Relaxed surfaces of GaN (P42/mnm)

Miller indices refer to the conventional cell with roughly a = 5.5 Å, c = 3.2 Å. A slab's termination, or an adsorbate's site, needn't be the most stable one. Unless it was free, the lattice is the bulk crystal's, which may come from another functional.

A (100) slab (12 Ga and 12 N atoms), relaxed in r2SCAN:
24
Lattice="3.1825 0 0 0 5.468 0 0 0 28.3849" pbc="T T F"
N 1.591 4.495 7.094
Ga 1.591 0.823 7.304
N 0 1.75 7.711
Ga 0 3.726 7.697
Ga 0 1.795 9.76
N 0 3.72 9.757
N 1.591 0.988 10.449
Ga 1.591 4.474 10.483
Ga 1.591 0.978 12.442
N 1.591 4.479 12.474
N 0 1.744 13.183
Ga 0 3.72 13.218
Ga 0 1.748 15.167
N 0 3.724 15.202
N 1.591 0.989 15.911
Ga 1.591 4.49 15.942
Ga 1.591 0.994 17.902
N 1.591 4.48 17.936
N 0 1.748 18.628
Ga 0 3.673 18.625
Ga 0 1.742 20.688
N 0 3.718 20.674
Ga 1.591 4.645 21.081
N 1.591 0.973 21.291
